Relaxed structures: Cmcm LaRh(010) on Fm-3m Cu(111)

5 cells of LaRh(010) on 15 of Cu(111), with [102] along [3-41]; the film is strained by +4.4% and −2.4% in the plane and −0.9% along its normal. The learned potential PET-MAD placed the film on the substrate, for up to three pairs of terminations. DFT then relaxed up to 6 Å on each side of the interface, with the rest of the substrate held and the rest of the film rigid, and the same atoms of each slab alone.

The interface (90 Cu, 20 La and 20 Rh atoms), relaxed in r2SCAN+rVV10:
130
Lattice="-2.5239 8.7432 0 -8.8338 -2.1858 0 0 0 34.56" pbc="T T F"
Cu -7.571 -1.462 6.754
Cu -8.833 0.724 6.754
Cu -6.309 0.724 6.754
Cu -3.785 0.724 6.754
Cu -1.261 0.724 6.754
Cu -10.095 2.909 6.754
Cu -7.571 2.909 6.754
Cu -5.047 2.909 6.754
Cu -2.523 2.909 6.754
Cu -8.833 5.095 6.754
Cu -6.309 5.095 6.754
Cu -3.785 5.095 6.754
Cu -7.571 7.281 6.754
Cu -5.047 7.281 6.754
Cu -2.523 7.281 6.754
Cu -8.834 -0.734 8.781
Cu -6.31 -0.734 8.781
Cu -3.786 -0.734 8.781
Cu -7.572 1.452 8.781
Cu -5.048 1.452 8.781
Cu -2.524 1.452 8.781
Cu -8.834 3.638 8.781
Cu -6.31 3.638 8.781
Cu -3.786 3.638 8.781
Cu -1.262 3.638 8.781
Cu -10.096 5.823 8.781
Cu -7.572 5.824 8.781
Cu -5.048 5.824 8.781
Cu -2.524 5.824 8.781
Cu -3.786 8.009 8.781
Cu -8.829 -2.184 10.814
Cu -7.567 0.002 10.814
Cu -5.043 0.002 10.814
Cu -2.519 0.002 10.814
Cu -8.829 2.188 10.814
Cu -6.305 2.188 10.814
Cu -3.781 2.188 10.814
Cu -1.257 2.188 10.814
Cu -10.091 4.374 10.814
Cu -7.567 4.374 10.814
Cu -5.043 4.374 10.814
Cu -2.519 4.374 10.814
Cu -8.829 6.559 10.814
Cu -6.305 6.559 10.814
Cu -3.781 6.559 10.814
Cu -3.773 0.74 12.837
Cu -3.761 5.11 12.844
Cu -7.565 -1.463 12.874
Cu -8.826 0.723 12.882
Cu -6.318 0.721 12.866
Cu -1.237 0.727 12.861
Cu -10.087 2.91 12.885
Cu -7.561 2.918 12.871
Cu -5.052 2.932 12.865
Cu -2.516 2.916 12.858
Cu -8.838 5.089 12.867
Cu -6.305 5.096 12.863
Cu -7.572 7.294 12.853
Cu -5.046 7.292 12.854
Cu -2.514 7.278 12.875
Cu -5.069 1.446 14.835
Cu -5.01 5.801 14.846
Cu -6.297 -0.751 14.94
Cu -3.783 -0.68 14.876
Cu -2.463 1.435 14.873
Cu -7.567 1.473 14.922
Cu -8.82 3.621 14.935
Cu -1.26 3.615 14.92
Cu -3.779 3.682 14.874
Cu -10.09 5.819 14.928
Cu -7.601 5.818 14.859
Cu -3.79 7.996 14.889
Cu -8.804 -0.738 14.965
Cu -6.293 3.66 14.986
Cu -2.494 5.826 14.975
Cu -3.777 2.17 16.695
Cu -6.291 6.53 16.699
Cu -3.843 6.546 16.945
Cu -2.562 8.654 16.942
Cu -7.503 0.045 16.971
Cu -5.013 -0.006 17.02
Cu -2.522 -0.027 17.032
Cu -8.868 2.146 16.987
Cu -6.231 2.153 16.972
Cu -2.511 4.293 17
Cu -10.037 4.371 17.022
Cu -7.571 4.415 17.004
Cu -1.24 2.147 17.068
Cu -8.842 6.565 17.063
Cu -5.036 4.356 17.195
La -3.489 1.964 19.388
Rh -1.117 3.497 19.436
Rh -9.032 5.227 19.44
La -6.664 6.742 19.39
La -8.241 -1.113 19.478
Rh -5.943 0.432 19.481
La -7.511 2.821 19.492
La -2.656 5.886 19.49
Rh -4.222 8.268 19.526
Rh -5.084 4.344 19.852
Rh -1.436 1.54 21.746
Rh -8.729 7.179 21.74
Rh -5.486 2.292 21.82
Rh -9.501 3.267 21.794
Rh -4.684 6.394 21.83
La -3.819 -0.02 22.41
La -7.871 0.853 22.439
La -3.059 3.896 22.434
La -7.108 4.81 22.433
La -2.295 7.857 22.441
La -1.424 1.512 24.874
La -5.462 2.386 24.874
La -9.501 3.261 24.874
La -4.705 6.321 24.874
La -8.743 7.195 24.874
Rh -3.814 -0.019 25.407
Rh -7.852 0.855 25.407
Rh -3.057 3.916 25.407
Rh -7.095 4.79 25.407
Rh -2.299 7.85 25.407
Rh -8.245 -1.111 27.404
Rh -3.45 1.949 27.404
Rh -7.488 2.824 27.404
Rh -2.692 5.884 27.404
Rh -6.731 6.758 27.404
La -5.841 0.42 27.978
La -1.046 3.48 27.978
La -5.084 4.354 27.978
La -9.123 5.229 27.978
La -4.327 8.289 27.978

The strained slab of Cmcm LaRh(010) alone (20 La and 20 Rh atoms), relaxed in r2SCAN+rVV10:
40
Lattice="-2.5239 8.7432 0 -8.8338 -2.1858 0 0 0 22.4" pbc="T T F"
La -8.148 -1.149 6.733
La -3.54 1.963 6.729
La -7.575 2.743 6.767
La -2.704 5.881 6.794
La -6.644 6.833 6.76
Rh -2.072 -0.42 7.41
Rh -5.811 0.412 7.433
Rh -9.598 1.246 7.415
Rh -4.859 4.315 7.39
Rh -9.357 5.283 7.387
Rh -1.426 1.506 9.304
Rh -5.48 2.416 9.347
Rh -9.498 3.283 9.35
Rh -4.705 6.307 9.363
Rh -8.724 7.165 9.353
La -3.017 3.898 9.95
La -7.101 4.789 9.93
La -3.846 -0.01 9.967
La -7.834 0.845 9.961
La -2.353 7.865 9.957
La -1.427 1.511 12.424
La -5.466 2.385 12.424
La -9.504 3.26 12.424
La -4.708 6.32 12.424
La -8.747 7.194 12.424
Rh -3.817 -0.02 12.957
Rh -7.856 0.854 12.957
Rh -3.06 3.914 12.957
Rh -7.098 4.788 12.957
Rh -2.303 7.849 12.957
Rh -8.249 -1.112 14.954
Rh -3.453 1.948 14.954
Rh -7.491 2.822 14.954
Rh -2.696 5.882 14.954
Rh -6.734 6.757 14.954
La -5.845 0.419 15.528
La -1.05 3.479 15.528
La -5.088 4.353 15.528
La -9.126 5.227 15.528
La -4.331 8.288 15.528
